Relaxed structures from a DFT study of interstitial H near the interface of SiO2 on Si(001) (model 2)

They can include metastable forms and reference structures, such as a clean host or a free molecule. Learned potentials proposed many of the starting structures, and made any amorphous part.

A periodic cell (H7O84Si167, charge +1), relaxed in r2SCAN:
258
Lattice="12.1738 0 0 0 12.1738 0 0.0833 -0.0539 29.9199" pbc="T T T"
Si 9.075 7.132 -0.001
H 12.157 8.317 0.048
Si 7.187 9.621 0.067
H 8.373 10.797 0.138
Si 4.134 5.173 0.717
Si 1.004 0.493 0.813
Si 9.959 3.272 0.989
Si 11.13 7.89 1.021
H 3.671 1.017 1.075
O 8.322 6.23 1.14
Si 12.16 4.204 1.205
O 3.949 6.707 1.229
O 2.043 11.47 1.203
Si 5.071 1.45 1.312
Si 10.96 11.836 1.337
O 2.949 9.125 1.885
Si 8.591 4.912 2.123
Si 1.092 2.425 2.289
Si 9.786 1.369 2.421
Si 4.761 3.577 2.354
Si 11.982 6.186 2.433
Si 6.857 9.616 2.401
Si 10.881 9.766 2.448
Si 3.485 7.677 2.468
Si 2.448 10.569 2.508
Si 6.099 11.937 2.649
Si 6.681 4.36 3.509
Si 2.917 3.046 3.689
Si 1.709 6.75 3.722
Si 5.407 8.162 3.691
Si 8.925 9.374 3.668
Si 7.912 0.741 3.76
Si 11.566 1.886 3.839
Si 10.19 5.558 3.774
Si 0.536 10.268 3.844
Si 4.146 11.544 3.868
Si 6.061 6.205 4.912
Si 7.259 2.599 5.021
Si 2.337 4.902 5.039
Si 9.534 7.443 5.022
Si 12.143 0.011 5.129
Si 3.544 1.268 5.098
Si 10.901 3.744 5.126
Si 1.129 8.489 5.202
Si 4.769 9.789 5.245
Si 8.489 11.113 5.16
Si 4.217 5.554 6.324
Si 5.428 1.918 6.38
Si 9.069 3.12 6.447
Si 7.791 6.772 6.42
Si 11.401 7.953 6.444
Si 1.769 0.642 6.49
Si 0.55 4.334 6.471
Si 2.945 9.141 6.543
Si 6.644 10.444 6.481
Si 10.324 11.624 6.502
Si 4.816 3.738 7.744
Si 6.035 0.103 7.788
Si 9.689 1.289 7.811
Si 1.152 2.485 7.815
Si 8.45 4.948 7.788
Si 12.07 6.145 7.818
Si 3.595 7.306 7.808
Si 7.22 8.59 7.806
Si 10.889 9.781 7.834
Si 2.373 11.003 7.854
Si 7.869 0.657 9.149
Si 2.999 3.098 9.137
Si 6.633 4.316 9.144
Si 11.517 1.857 9.181
Si 10.265 5.519 9.181
Si 1.751 6.746 9.161
Si 5.401 7.969 9.162
Si 9.051 9.173 9.162
Si 0.545 10.383 9.193
Si 4.225 11.639 9.154
Si 3.606 1.266 10.522
Si 7.233 2.458 10.496
Si 10.881 3.669 10.515
Si 2.375 4.916 10.495
Si 6.048 6.154 10.503
Si 9.681 7.37 10.52
Si 1.174 8.573 10.549
Si 4.814 9.814 10.514
Si 8.472 11.005 10.517
Si 12.125 0.022 10.56
Si 0.546 4.291 11.833
Si 4.223 5.524 11.837
Si 1.807 0.609 11.905
Si 5.431 1.843 11.892
Si 9.058 3.013 11.852
Si 7.865 6.774 11.874
Si 11.498 7.976 11.889
Si 2.999 9.225 11.894
Si 6.645 10.414 11.864
Si 10.302 11.551 11.909
Si 8.453 4.874 13.124
Si 9.654 1.181 13.241
Si 1.2 2.478 13.171
Si 4.857 3.703 13.202
Si 12.078 6.111 13.17
Si 3.648 7.372 13.162
Si 7.31 8.641 13.236
Si 5.987 -0.003 13.282
Si 10.939 9.761 13.346
Si 2.388 10.982 13.372
Si 1.768 6.769 14.402
Si 11.551 1.821 14.471
Si 3.039 3.069 14.521
Si 10.228 5.457 14.498
Si 5.484 7.982 14.525
Si 7.821 0.549 14.625
Si 6.701 4.301 14.554
Si 9.1 9.19 14.717
Si 0.562 10.375 14.786
Si 4.232 11.527 14.767
Si 2.506 5.008 15.713
Si 10.934 3.624 15.798
Si 6.319 6.23 15.84
Si 7.363 2.477 15.876
Si 9.367 7.145 15.899
Si 12.111 0.168 16.029
Si 3.634 1.309 15.972
Si 1.132 8.378 15.991
Si 4.836 9.589 16.125
Si 8.458 10.999 16.164
O 7.832 6.686 16.462
Si 0.574 4.508 16.969
Si 4.195 6.039 17.052
Si 11.462 7.318 17.145
Si 5.531 2.003 17.212
Si 9.327 2.606 17.198
Si 10.07 0.274 17.268
Si 1.761 0.93 17.343
Si 3.195 8.233 17.289
Si 6.745 9.935 17.538
O 12.085 5.878 17.619
O 5.263 3.321 18.127
O 6.02 0.839 18.228
H 2.121 11.96 18.217
Si 1.42 3.008 18.516
O 11.331 8.127 18.541
O 9.14 3.368 18.661
Si 4.226 4.407 18.732
O 3.008 8.521 18.897
Si 6.012 11.591 18.982
O 2.835 3.63 19.067
O 9.845 10.152 19.238
O 8.834 7.815 19.439
Si 7.281 8.368 19.356
Si 10.449 11.642 19.426
O 6.26 7.095 19.514
O 4.5 11.329 19.522
Si 10.229 8.634 19.583
O 0.413 2.885 19.782
O 12.024 11.634 19.87
O 4.842 4.935 20.132
O 7.026 11.692 20.25
Si 8.886 3.197 20.252
O 7.855 1.98 20.499
Si 2.944 8.319 20.5
H 7.06 9.194 20.566
O 2.321 0.043 20.713
O 9.614 0.082 20.676
Si 5.381 6.355 20.678
O 1.451 7.865 20.921
Si 3.633 11.266 20.877
Si 8.075 0.467 21.02
O 10.28 2.87 21.005
O 8.221 4.499 20.954
O 4.091 7.286 21.022
O 10.974 8.621 21.01
Si 0.761 12.079 21.144
Si 11.868 2.707 21.207
O 3.212 9.745 21.192
Si 12.219 7.865 21.719
O 0.147 1.26 21.77
O 11.742 6.329 21.826
O 6.314 5.982 21.964
O 4.571 11.734 22.095
O 0.15 3.794 22.294
Si 7.36 4.779 22.306
O 0.779 10.941 22.271
H 7.875 0.343 22.466
O 6.623 3.405 22.785
Si 12.076 5.234 22.95
O 0.195 8.589 23.175
O 8.34 5.194 23.538
Si 0.155 10.171 23.522
O 5.074 1.455 23.723
O 1.257 5.713 23.674
O 10.823 10.739 23.703
Si 4.683 12.076 23.654
Si 6.191 2.541 24.083
O 10.912 5.248 24.062
O 5.79 11.165 24.393
O 3.25 11.821 24.361
O 9.623 3.071 24.592
Si 9.499 4.692 24.556
O 8.322 10.544 24.605
O 7.418 1.73 24.779
O 6.536 8.669 24.87
O 1.038 10.463 24.863
Si 9.818 11.033 24.922
O 3.385 5.154 24.954
O 5.808 6.137 25.013
Si 1.799 5.33 25.128
Si 6.846 10.23 25.149
O 9.742 0.454 25.217
O 5.557 3.552 25.161
Si 8.921 1.842 25.365
Si 2.49 10.911 25.442
Si 4.851 4.937 25.531
O 1.13 3.915 25.579
O 3.377 9.601 25.799
Si 6.224 7.441 25.861
O 9.223 5.24 26.055
O 10.399 10.101 26.119
O 1.443 6.537 26.151
O 3.046 2.453 26.651
O 0.596 1.533 26.787
Si 1.5 2.899 26.784
O 7.508 7.098 26.79
O 4.985 7.814 26.838
O 6.773 10.447 26.774
O 2.321 11.716 26.841
O 8.851 2.229 26.939
O 4.766 4.979 27.151
Si 3.841 8.888 27.179
H 3.722 2.589 27.323
Si 8.357 5.808 27.284
O 12.194 8.47 27.346
Si 11.333 9.838 27.391
Si 1.227 7.366 27.515
Si 1.071 0.211 27.613
O 12.151 11.201 27.7
O 7.335 4.65 27.809
O 2.573 8.195 27.89
O 1.181 3.687 28.147
Si 5.8 4.366 28.22
O 4.527 9.972 28.185
Si 5.998 10.657 28.186
O 5.483 2.757 28.259
O 5.818 0.081 28.379
O 9.501 0.202 28.382
Si 9.011 1.765 28.456
O 9.325 6.232 28.526
O 0.95 6.285 28.698
O 10.293 9.809 28.666
O 1.367 0.694 29.139
Si 6.049 1.5 29.144
O 7.639 1.75 29.301
O 9.969 2.746 29.307
Si 1.328 4.802 29.29
Si 9.894 11.195 29.403
O 8.089 8.262 29.509
O 5.508 5.075 29.638
O 2.887 4.751 29.783

A periodic cell (H7O84Si167, net moment 1 μB), relaxed in r2SCAN:
258
Lattice="12.1738 0 0 0 12.1738 0 0.0833 -0.0539 29.9199" pbc="T T T"
H 12.062 8.137 0.025
Si 9.02 6.965 0.236
Si 7.238 10.666 0.28
Si 4.083 5.249 0.681
O 7.805 7.972 0.669
H 7.224 12.09 0.746
Si 0.932 0.416 0.81
H 3.514 1.262 1.014
O 8.522 5.606 0.961
Si 10.045 3.011 1.077
O 3.792 6.789 1.09
Si 11.125 7.754 1.098
Si 4.919 1.703 1.228
Si 0.006 4.115 1.216
O 2.035 11.441 1.188
Si 10.904 11.641 1.219
Si 7.298 8.924 1.943
O 2.947 9.12 1.921
Si 8.693 4.584 2.229
Si 1.093 2.339 2.298
Si 9.857 1.13 2.443
Si 4.713 3.726 2.36
Si 3.496 7.663 2.438
Si 5.928 0.069 2.522
Si 12.02 6.073 2.474
Si 10.963 9.667 2.456
Si 2.447 10.569 2.507
Si 6.699 4.267 3.541
Si 5.547 8.052 3.506
Si 9.008 9.216 3.627
Si 7.88 0.655 3.676
Si 2.918 3.006 3.685
Si 1.753 6.688 3.729
Si 10.233 5.453 3.822
Si 4.169 11.514 3.815
Si 11.582 1.797 3.857
Si 0.572 10.223 3.856
Si 6.094 6.147 4.886
Si 7.267 2.485 5.016
Si 9.596 7.353 5.042
Si 3.565 1.214 5.085
Si 2.353 4.841 5.058
Si 4.875 9.699 5.086
Si 8.454 10.996 5.053
Si 12.166 12.117 5.149
Si 10.926 3.645 5.157
Si 1.171 8.433 5.194
Si 4.254 5.491 6.312
Si 5.442 1.84 6.382
Si 9.071 3.043 6.447
Si 7.815 6.712 6.409
Si 11.45 7.89 6.449
Si 6.661 10.362 6.435
Si 10.291 11.547 6.435
Si 1.795 0.59 6.492
Si 0.571 4.268 6.49
Si 3.042 9.084 6.453
Si 4.845 3.676 7.736
Si 6.053 0.018 7.765
Si 9.694 1.205 7.789
Si 1.178 2.423 7.826
Si 8.462 4.886 7.78
Si 12.098 6.087 7.827
Si 3.633 7.261 7.777
Si 7.242 8.531 7.789
Si 10.897 9.732 7.804
Si 2.43 10.928 7.806
Si 7.879 0.591 9.136
Si 3.026 3.048 9.136
Si 6.651 4.261 9.144
Si 1.786 6.706 9.143
Si 9.07 9.123 9.147
Si 0.577 10.332 9.144
Si 4.249 11.576 9.143
Si 11.525 1.792 9.164
Si 10.279 5.467 9.173
Si 5.425 7.918 9.152
Si 3.631 1.212 10.511
Si 7.251 2.4 10.486
Si 10.895 3.612 10.5
Si 2.402 4.875 10.485
Si 6.066 6.105 10.498
Si 9.696 7.323 10.51
Si 1.19 8.533 10.528
Si 4.835 9.76 10.51
Si 8.491 10.951 10.511
Si 12.155 12.138 10.537
Si 9.074 2.968 11.843
Si 0.564 4.251 11.816
Si 4.24 5.486 11.836
Si 1.826 0.569 11.895
Si 5.449 1.798 11.886
Si 7.881 6.735 11.87
Si 11.514 7.939 11.876
Si 3.011 9.186 11.886
Si 6.662 10.371 11.862
Si 10.327 11.505 11.895
Si 8.47 4.835 13.117
Si 9.678 1.14 13.231
Si 1.218 2.442 13.161
Si 4.872 3.664 13.196
Si 12.095 6.074 13.157
Si 3.66 7.338 13.16
Si 7.325 8.604 13.236
Si 10.954 9.723 13.342
Si 6.004 12.132 13.28
Si 2.403 10.947 13.368
Si 1.778 6.738 14.401
Si 11.568 1.795 14.468
Si 3.053 3.04 14.52
Si 6.712 4.275 14.545
Si 10.244 5.428 14.49
Si 5.494 7.958 14.526
Si 7.84 0.521 14.617
Si 9.113 9.163 14.719
Si 0.574 10.348 14.786
Si 4.243 11.504 14.769
Si 2.518 4.982 15.714
Si 10.949 3.6 15.797
Si 6.329 6.205 15.837
Si 7.377 2.454 15.864
Si 9.379 7.115 15.894
Si 12.123 0.146 16.033
Si 3.645 1.287 15.98
Si 1.142 8.351 15.992
Si 4.846 9.569 16.128
Si 8.469 10.982 16.166
O 7.844 6.656 16.459
Si 0.587 4.483 16.974
Si 4.203 6.027 17.051
Si 11.47 7.292 17.147
Si 5.549 1.994 17.21
Si 9.331 2.6 17.2
Si 10.076 0.27 17.266
Si 3.202 8.223 17.302
Si 1.77 0.911 17.355
Si 6.747 9.938 17.547
O 12.098 5.854 17.622
O 5.294 3.32 18.121
O 6.047 0.841 18.233
H 2.132 11.939 18.226
Si 1.44 2.997 18.532
O 11.333 8.1 18.544
O 9.127 3.371 18.66
Si 4.25 4.399 18.728
O 3.014 8.535 18.908
Si 6.022 11.6 18.999
O 2.867 3.608 19.06
O 9.872 10.156 19.22
O 8.839 7.828 19.449
Si 7.286 8.376 19.36
Si 10.455 11.652 19.425
O 6.263 7.102 19.501
Si 10.241 8.638 19.582
O 4.511 11.369 19.555
O 0.458 2.913 19.82
O 12.028 11.672 19.868
O 4.856 4.94 20.128
Si 8.894 3.206 20.258
O 7.036 11.698 20.266
O 7.862 1.991 20.512
Si 2.961 8.346 20.516
H 7.056 9.194 20.573
O 2.317 0.053 20.727
O 9.615 0.079 20.677
Si 5.389 6.364 20.672
Si 3.645 11.302 20.913
Si 8.083 0.477 21.036
O 10.296 2.858 20.979
O 8.262 4.513 20.983
O 4.099 7.293 21.02
O 1.465 7.912 20.951
O 10.987 8.645 21.006
Si 11.879 2.726 21.228
O 3.259 9.767 21.211
Si 0.757 12.095 21.157
Si 12.223 7.895 21.737
O 0.158 1.28 21.792
O 11.748 6.355 21.822
O 6.333 6.004 21.95
O 4.552 11.818 22.135
O 0.106 3.821 22.328
Si 7.38 4.811 22.324
O 0.752 10.942 22.264
H 7.888 0.358 22.482
O 6.642 3.436 22.786
Si 12.048 5.272 22.971
O 0.167 8.615 23.195
Si 0.125 10.202 23.537
O 8.313 5.257 23.581
Si 4.65 0.019 23.695
O 1.224 5.752 23.695
O 10.794 10.776 23.707
O 5.028 1.58 23.759
Si 6.192 2.623 24.114
O 10.878 5.324 24.073
O 5.787 11.338 24.441
O 3.217 11.906 24.386
Si 9.474 4.791 24.622
O 9.596 3.172 24.675
O 8.293 10.625 24.671
O 7.409 1.798 24.809
O 3.353 5.136 24.916
O 6.419 8.838 24.867
O 1.028 10.507 24.856
Si 9.807 11.089 24.948
O 5.707 6.3 24.952
Si 1.777 5.349 25.143
O 9.749 0.524 25.192
O 5.61 3.696 25.162
Si 6.802 10.37 25.213
Si 8.917 1.899 25.405
Si 4.829 5.054 25.5
Si 2.463 10.976 25.462
O 1.084 3.938 25.578
Si 6.14 7.583 25.83
O 3.372 9.689 25.835
O 9.23 5.405 26.105
O 10.408 10.146 26.118
O 1.47 6.56 26.176
O 2.992 2.472 26.65
O 7.463 7.255 26.696
O 0.538 1.538 26.79
Si 1.443 2.905 26.779
O 6.714 10.578 26.832
O 4.945 7.907 26.867
O 2.264 11.76 26.861
O 8.875 2.232 26.982
O 4.734 5.15 27.114
Si 3.819 8.989 27.234
H 3.68 2.673 27.294
Si 8.304 6.011 27.288
O 12.165 8.47 27.356
Si 11.273 9.832 27.436
Si 1.222 7.398 27.539
Si 0.997 0.217 27.638
O 12.112 11.181 27.749
O 7.297 4.83 27.781
O 2.541 8.273 27.913
O 1.108 3.697 28.134
O 5.587 0.308 28.221
O 5.426 2.936 28.172
Si 5.765 4.53 28.186
O 4.514 10.06 28.245
Si 5.923 10.882 28.234
O 9.361 0.123 28.418
Si 8.957 1.695 28.489
O 9.148 6.583 28.552
O 10.183 9.714 28.639
O 0.976 6.287 28.707
Si 5.936 1.66 29.056
O 1.311 0.708 29.154
O 7.532 1.845 29.23
Si 1.312 4.787 29.288
O 9.948 2.612 29.38
Si 9.532 11.002 29.434
O 5.472 5.188 29.625
O 2.882 4.69 29.743

A periodic cell (H7O84Si167, net moment 1 μB), relaxed in r2SCAN:
258
Lattice="12.1738 0 0 0 12.1738 0 0.0833 -0.0539 29.9199" pbc="T T T"
H 12.095 8.18 0.014
Si 9.044 7.005 0.227
H 8.131 11.188 0.4
O 7.867 8.059 0.624
Si 4.074 5.265 0.668
Si 6.716 10.739 0.678
Si 1.032 0.464 0.918
H 3.498 1.372 0.983
O 8.509 5.665 0.96
O 3.781 6.811 1.044
Si 10.017 3.099 1.06
Si 11.158 7.76 1.078
Si 4.898 1.824 1.213
Si 0.006 4.114 1.232
O 2.138 11.466 1.172
Si 11.04 11.695 1.362
O 2.992 9.123 1.902
Si 7.258 8.833 1.973
Si 8.697 4.651 2.246
Si 5.989 0.093 2.308
Si 1.138 2.388 2.347
Si 9.853 1.21 2.408
Si 4.717 3.804 2.383
Si 3.513 7.654 2.425
Si 12.043 6.088 2.472
Si 10.97 9.643 2.46
Si 2.51 10.572 2.501
Si 6.721 4.292 3.549
Si 5.56 7.977 3.519
Si 7.883 0.662 3.613
Si 8.99 9.204 3.612
Si 2.96 3.037 3.719
Si 1.777 6.694 3.723
Si 4.275 11.521 3.724
Si 10.249 5.489 3.82
Si 0.604 10.231 3.833
Si 11.589 1.826 3.852
Si 6.102 6.129 4.919
Si 3.632 1.199 5.04
Si 7.288 2.484 4.981
Si 9.631 7.376 5.048
Si 4.923 9.702 5.037
Si 8.469 11.01 5.011
Si 10.934 3.674 5.15
Si 2.373 4.864 5.079
Si 12.184 12.125 5.124
Si 1.194 8.446 5.186
Si 4.271 5.495 6.339
Si 1.84 0.588 6.444
Si 5.475 1.845 6.373
Si 9.084 3.045 6.429
Si 7.845 6.718 6.407
Si 3.08 9.103 6.423
Si 6.69 10.367 6.412
Si 10.308 11.552 6.411
Si 0.585 4.277 6.492
Si 11.48 7.9 6.458
Si 4.864 3.673 7.74
Si 6.08 0.019 7.751
Si 9.717 1.21 7.769
Si 1.214 2.417 7.795
Si 8.484 4.887 7.77
Si 12.123 6.098 7.83
Si 3.656 7.283 7.771
Si 7.269 8.542 7.777
Si 10.919 9.745 7.794
Si 2.453 10.935 7.784
Si 7.904 0.592 9.122
Si 11.554 1.79 9.137
Si 3.047 3.046 9.129
Si 6.673 4.265 9.137
Si 1.812 6.72 9.139
Si 5.451 7.931 9.141
Si 9.093 9.13 9.139
Si 0.6 10.344 9.129
Si 4.271 11.583 9.127
Si 10.3 5.468 9.165
Si 3.65 1.213 10.504
Si 7.274 2.4 10.475
Si 10.923 3.611 10.483
Si 2.427 4.881 10.473
Si 6.085 6.113 10.487
Si 9.713 7.325 10.502
Si 1.206 8.544 10.52
Si 4.855 9.769 10.498
Si 8.513 10.957 10.504
Si 12.176 12.145 10.527
Si 9.099 2.969 11.83
Si 0.586 4.257 11.804
Si 4.261 5.49 11.828
Si 1.843 0.573 11.887
Si 5.469 1.802 11.877
Si 7.898 6.739 11.864
Si 11.53 7.946 11.87
Si 3.03 9.192 11.875
Si 6.681 10.378 11.852
Si 10.348 11.511 11.887
Si 8.486 4.833 13.106
Si 12.111 6.078 13.144
Si 9.698 1.144 13.225
Si 1.239 2.449 13.151
Si 4.892 3.667 13.189
Si 3.676 7.342 13.15
Si 7.339 8.609 13.229
Si 10.967 9.728 13.335
Si 6.02 12.136 13.273
Si 2.419 10.951 13.356
Si 1.793 6.741 14.39
Si 11.589 1.802 14.461
Si 3.072 3.046 14.514
Si 6.729 4.274 14.544
Si 10.258 5.432 14.478
Si 5.507 7.963 14.52
Si 7.856 0.524 14.61
Si 9.125 9.166 14.713
Si 0.591 10.35 14.774
Si 4.254 11.509 14.759
Si 2.53 4.986 15.709
Si 10.962 3.606 15.79
Si 6.343 6.209 15.83
Si 7.386 2.448 15.866
Si 9.391 7.116 15.884
Si 12.145 0.148 16.024
Si 3.66 1.291 15.974
Si 1.153 8.354 15.981
Si 4.847 9.576 16.121
Si 8.476 10.986 16.161
O 7.856 6.662 16.456
Si 0.596 4.492 16.969
Si 4.213 6.037 17.044
Si 11.48 7.295 17.131
Si 10.092 0.273 17.245
Si 5.556 1.991 17.215
Si 9.344 2.601 17.189
Si 3.205 8.229 17.297
Si 1.787 0.917 17.353
Si 6.736 9.961 17.548
O 12.111 5.863 17.624
O 5.302 3.33 18.108
H 2.162 11.963 18.244
O 6.019 0.854 18.276
Si 1.449 3.003 18.523
O 11.335 8.114 18.525
O 9.133 3.366 18.655
Si 4.255 4.406 18.715
O 3.008 8.549 18.908
Si 6.029 11.608 19.034
O 2.875 3.614 19.058
O 9.878 10.166 19.225
Si 7.275 8.389 19.341
O 8.828 7.834 19.41
Si 10.481 11.659 19.396
O 6.251 7.117 19.497
Si 10.23 8.638 19.552
O 4.55 11.379 19.67
O 0.474 2.913 19.822
O 12.059 11.671 19.84
O 4.864 4.938 20.121
Si 8.899 3.214 20.25
O 7.08 11.697 20.274
O 7.882 1.993 20.532
Si 2.945 8.341 20.51
H 7.066 9.192 20.57
O 9.664 0.103 20.659
Si 5.378 6.369 20.658
O 2.33 0.045 20.799
O 1.446 7.91 20.948
Si 8.13 0.477 21.033
O 10.303 2.893 20.983
O 8.249 4.518 20.97
O 4.078 7.282 21.012
O 10.955 8.612 20.99
Si 3.649 11.282 20.997
Si 11.884 2.725 21.219
O 3.236 9.746 21.242
Si 0.752 12.092 21.15
Si 12.197 7.875 21.713
O 0.141 1.272 21.785
O 11.754 6.327 21.808
O 6.319 6.014 21.945
O 0.119 3.798 22.343
Si 7.354 4.808 22.299
O 0.684 10.93 22.252
O 4.503 11.74 22.288
H 7.954 0.343 22.482
O 6.592 3.434 22.744
Si 12.042 5.253 22.964
O 0.1 8.597 23.18
Si 12.216 10.182 23.505
O 8.28 5.234 23.573
O 1.213 5.726 23.709
O 10.706 10.766 23.688
Si 4.585 0.036 23.822
O 4.961 1.603 23.803
Si 6.161 2.635 24.083
O 10.861 5.322 24.055
O 3.145 11.944 24.532
Si 9.453 4.808 24.612
O 7.393 1.8 24.743
O 9.585 3.191 24.709
O 5.718 11.424 24.654
O 0.942 10.479 24.834
O 8.231 10.677 24.827
O 3.361 5.121 24.918
Si 9.764 11.124 24.948
O 5.688 6.36 24.969
O 6.356 8.917 24.965
O 5.639 3.736 25.138
Si 1.782 5.308 25.14
O 9.742 0.554 25.213
Si 8.871 1.92 25.396
Si 6.739 10.43 25.387
Si 4.845 5.082 25.491
Si 2.36 10.918 25.491
O 1.13 3.877 25.578
O 3.283 9.639 25.848
Si 6.11 7.624 25.883
O 9.221 5.461 26.082
O 10.449 10.17 26.088
O 1.454 6.506 26.186
O 7.452 7.296 26.717
O 0.477 1.51 26.828
O 2.93 2.276 26.773
Si 1.425 2.862 26.807
O 4.913 7.912 26.929
O 2.028 11.563 26.946
O 8.739 2.25 26.972
O 6.669 10.578 27.017
O 4.743 5.145 27.105
H 3.689 2.681 27.209
Si 8.316 6.055 27.288
O 12.157 8.444 27.33
Si 3.757 8.972 27.262
Si 11.211 9.727 27.402
Si 1.207 7.332 27.549
Si 0.923 0.232 27.727
O 7.319 4.875 27.788
O 2.494 8.227 27.939
O 11.877 11.236 27.982
O 5.527 2.939 28.104
O 1.082 3.688 28.132
Si 5.79 4.542 28.175
O 5.421 0.322 28.262
O 4.375 10.078 28.269
O 9.583 0.28 28.391
Si 5.779 10.903 28.374
Si 8.922 1.77 28.488
O 9.187 6.625 28.534
O 10.149 9.779 28.645
O 0.914 6.251 28.714
Si 5.897 1.665 29.052
O 1.255 0.726 29.215
O 7.511 1.622 29.239
Si 10.417 11.324 29.164
O 9.821 2.79 29.349
Si 1.297 4.761 29.308
O 5.467 5.173 29.613
O 2.881 4.698 29.71
